Relaxed crystal structures

Ge12Si5 (Fd-3m), relaxed in HSE06:
{"group": "Fd-3m", "origin": 2, "cell": {"a": 15.098}, "sites": [["Si", "8a", 0.125, 0.125, 0.125], ["Si", "32e", 0.2152, 0.2152, 0.2152], ["Ge", "96g", 0.1828, 0.1828, 0.368]]}

Ge6Si11 (R-3m), relaxed in HSE06:
{"group": "R-3m", "cell": {"a": 10.503, "c": 25.847}, "sites": [["Si", "6c", 0, 0, 0.1247], ["Si", "6c", 0, 0, 0.2153], ["Si", "18h", 0.1224, 0.8776, 0.0958], ["Si", "18h", 0.1244, 0.8756, 0.2424], ["Si", "18h", 0.2023, 0.7977, 0.1681], ["Ge", "36i", 0.7183, 0.6713, 0.0445]]}

Ge9Si8 (R-3m), relaxed in HSE06:
{"group": "R-3m", "cell": {"a": 10.588, "c": 25.988}, "sites": [["Si", "6c", 0, 0, 0.1247], ["Si", "6c", 0, 0, 0.2157], ["Si", "18h", 0.1207, 0.8793, 0.0945], ["Si", "18h", 0.1228, 0.8772, 0.244], ["Ge", "18h", 0.1995, 0.8005, 0.1682], ["Ge", "36i", 0.7191, 0.6717, 0.0442]]}

Ge10Si7 (R-3m), relaxed in HSE06:
{"group": "R-3m", "cell": {"a": 10.61, "c": 26.036}, "sites": [["Ge", "6c", 0, 0, 0.1247], ["Si", "6c", 0, 0, 0.217], ["Si", "18h", 0.1223, 0.8777, 0.0942], ["Si", "18h", 0.1229, 0.8771, 0.2442], ["Ge", "18h", 0.1997, 0.8003, 0.1683], ["Ge", "36i", 0.7188, 0.6714, 0.0441]]}

SnGe12Si4 (Fd-3m), relaxed in HSE06:
{"group": "Fd-3m", "origin": 2, "cell": {"a": 15.267}, "sites": [["Sn", "8a", 0.125, 0.125, 0.125], ["Si", "32e", 0.2211, 0.2211, 0.2211], ["Ge", "96g", 0.1831, 0.1831, 0.3692]]}

Ge11Si6 (R-3m), relaxed in HSE06:
{"group": "R-3m", "cell": {"a": 10.637, "c": 26.074}, "sites": [["Ge", "6c", 0, 0, 0.1237], ["Ge", "6c", 0, 0, 0.2174], ["Si", "18h", 0.1224, 0.8776, 0.0942], ["Si", "18h", 0.1247, 0.8753, 0.2447], ["Ge", "18h", 0.2, 0.8, 0.1683], ["Ge", "36i", 0.7192, 0.6721, 0.0441]]}

Ge11Si6 (I-4), relaxed in HSE06:
{"group": "I-4", "cell": {"a": 16.295, "c": 5.59}, "sites": [["Ge", "2a", 0, 0, 0], ["Ge", "2d", 0, 0.5, 0.75], ["Si", "8g", 0.0568, 0.2366, -0.0041], ["Si", "8g", 0.1176, 0.4712, -0.0015], ["Ge", "8g", 0.1742, 0.7051, -0.0049], ["Ge", "8g", 0.3502, 0.4116, -0.0059], ["Si", "8g", 0.0565, 0.7324, 0.7481], ["Ge", "8g", 0.12, 0.9707, 0.7527], ["Ge", "8g", 0.1752, 0.2063, 0.756], ["Ge", "8g", 0.3537, 0.9134, 0.7556]]}

Ge11Si6 (Imm2), relaxed in HSE06:
{"group": "Imm2", "cell": {"a": 10.655, "b": 10.635, "c": 15.072}, "sites": [["Si", "2a", 0, 0, 0], ["Si", "4c", 0.179, 0, 0.0918], ["Si", "4d", 0, 0.1808, 0.9093], ["Si", "4c", 0.112, 0, 0.2419], ["Ge", "4d", 0, 0.1159, 0.7566], ["Ge", "8e", 0.3004, 0.185, 0.0574], ["Ge", "8e", 0.1858, 0.3015, 0.9413], ["Si", "2b", 0, 0.5, 0.2503], ["Si", "4c", 0.6804, 0, 0.6602], ["Si", "4d", 0, 0.6818, 0.3398], ["Ge", "4c", 0.6156, 0, 0.5074], ["Ge", "4d", 0, 0.6157, 0.4925], ["Ge", "8e", 0.3005, 0.6862, 0.1922], ["Ge", "8e", 0.1839, 0.8047, 0.3065]]}
